Relaxed structures: P63/mmc Sr(0001) on Fm-3m TaN(100)

3 cells of Sr(0001) on 5 of TaN(100), with [11-20] along [001]; the film is strained by +2.6% and −1.2% in the plane and −0.2% along its normal. The learned potential PET-MAD placed the film on the substrate, for up to three pairs of terminations. DFT then relaxed up to 6 Å on each side of the interface, with the rest of the substrate held and the rest of the film rigid, and the same atoms of each slab alone.

The interface (30 N, 12 Sr and 30 Ta atoms), relaxed in r2SCAN+rVV10:
72
Lattice="3.1032 3.1032 0 -9.3095 6.2063 0 0 0 38.4" pbc="T T F"
N -3.381 3.003 6.896
N -0.277 3.003 6.896
N 2.826 3.003 6.896
N -6.484 6.106 6.896
N -3.381 6.106 6.896
Ta -1.831 1.448 7.257
Ta 1.273 1.448 7.257
Ta -4.934 4.551 7.257
Ta -1.831 4.551 7.257
Ta -4.934 7.654 7.257
Ta -3.341 3.025 9.182
Ta -0.238 3.025 9.182
Ta 2.865 3.025 9.182
Ta -6.444 6.128 9.182
Ta -3.341 6.128 9.182
N -1.789 1.476 9.434
N 1.314 1.476 9.434
N -4.892 4.58 9.434
N -1.789 4.58 9.434
N -4.892 7.683 9.434
N -3.404 3.011 11.437
N -0.301 3.011 11.437
N 2.802 3.011 11.437
N -6.507 6.114 11.437
N -3.404 6.114 11.437
Ta -1.844 1.462 11.649
Ta 1.259 1.462 11.649
Ta -4.947 4.565 11.649
Ta -1.844 4.565 11.649
Ta -4.947 7.668 11.649
Ta -0.026 0.128 13.62
Ta -3.1 3.207 13.612
Ta 0.028 3.207 13.615
Ta -6.179 6.29 13.613
Ta -3.098 6.334 13.614
N 1.552 1.631 13.902
N -1.563 1.675 13.921
N -1.561 4.749 13.902
N -4.64 4.758 13.924
N -4.676 7.876 13.894
N -3.172 3.139 15.903
N -0.019 3.152 15.92
N 2.963 3.152 15.896
N -6.263 6.279 15.895
N -3.153 6.299 15.901
Ta -1.588 1.638 16.135
Ta 1.457 1.575 16.127
Ta -4.707 4.721 16.113
Ta -1.607 4.673 16.097
Ta -4.762 7.877 16.088
Ta -3.209 6.217 18.03
Ta 0.089 0.117 18.079
Ta -3.209 3.268 18.063
Ta -0.058 3.332 18.098
Ta -6.172 6.205 18.053
N 1.593 1.692 18.35
N -1.557 1.717 18.393
N -4.678 7.812 18.411
N -4.752 4.68 18.534
N -1.621 4.78 18.457
Sr -7.153 7.78 20.918
Sr -1.68 2.297 20.973
Sr -5.269 4.159 21.054
Sr 0.802 3.303 24.531
Sr -3.194 4.444 24.541
Sr -7.532 5.33 24.454
Sr -1.484 2.551 27.996
Sr -2.519 6.689 27.996
Sr -6.656 7.723 27.996
Sr 0.87 3.297 31.425
Sr -3.267 4.332 31.425
Sr -7.405 5.366 31.425

The slab of Fm-3m TaN(100) alone (30 N and 30 Ta atoms), relaxed in r2SCAN+rVV10:
60
Lattice="3.1032 3.1032 0 -9.3095 6.2063 0 0 0 25.6" pbc="T T F"
N -3.381 3.003 7.036
N -0.277 3.003 7.036
N 2.826 3.003 7.036
N -6.484 6.106 7.036
N -3.381 6.106 7.036
Ta -1.831 1.448 7.397
Ta 1.273 1.448 7.397
Ta -4.934 4.551 7.397
Ta -1.831 4.551 7.397
Ta -4.934 7.654 7.397
Ta -3.341 3.025 9.323
Ta -0.238 3.025 9.323
Ta 2.865 3.025 9.323
Ta -6.444 6.128 9.323
Ta -3.341 6.128 9.323
N -1.789 1.476 9.574
N 1.314 1.476 9.574
N -4.892 4.58 9.574
N -1.789 4.58 9.574
N -4.892 7.683 9.574
N -3.404 3.011 11.578
N -0.301 3.011 11.578
N 2.802 3.011 11.578
N -6.507 6.114 11.578
N -3.404 6.114 11.578
Ta -1.844 1.462 11.789
Ta 1.259 1.462 11.789
Ta -4.947 4.565 11.789
Ta -1.844 4.565 11.789
Ta -4.947 7.668 11.789
Ta 0.023 0.089 13.75
Ta -3.085 3.196 13.752
Ta 0.025 3.189 13.752
Ta -6.183 6.294 13.753
Ta -3.076 6.291 13.751
N -1.542 1.634 14.04
N 1.565 1.632 14.043
N -4.643 4.738 14.044
N -1.537 4.734 14.043
N -4.642 7.838 14.04
N -3.159 3.134 16.026
N -0.059 3.136 16.024
N 3.049 3.137 16.022
N -6.265 6.241 16.025
N -3.158 6.242 16.025
Ta -1.61 1.588 16.243
Ta 1.491 1.595 16.245
Ta -4.714 4.698 16.245
Ta -1.611 4.693 16.244
Ta -4.716 7.798 16.243
Ta 0.036 0.138 18.164
Ta 0.035 3.245 18.165
Ta -3.071 3.25 18.165
Ta -6.166 6.344 18.166
Ta -3.062 6.344 18.165
N -1.528 1.683 18.561
N 1.576 1.681 18.563
N -4.628 4.788 18.57
N -1.524 4.788 18.566
N -4.629 7.888 18.562

The strained slab of P63/mmc Sr(0001) alone (12 Sr atoms), relaxed in r2SCAN+rVV10:
12
Lattice="3.1032 3.1032 0 -9.3095 6.2063 0 0 0 24" pbc="T T F"
Sr -1.873 2.095 6.809
Sr -2.904 6.233 6.808
Sr -7.035 7.267 6.809
Sr 0.478 2.842 10.245
Sr -3.659 3.878 10.247
Sr -4.692 8.014 10.248
Sr -1.798 2.021 13.762
Sr -2.833 6.159 13.762
Sr -6.97 7.193 13.762
Sr 0.556 2.767 17.192
Sr -3.582 3.801 17.192
Sr -4.616 7.939 17.192
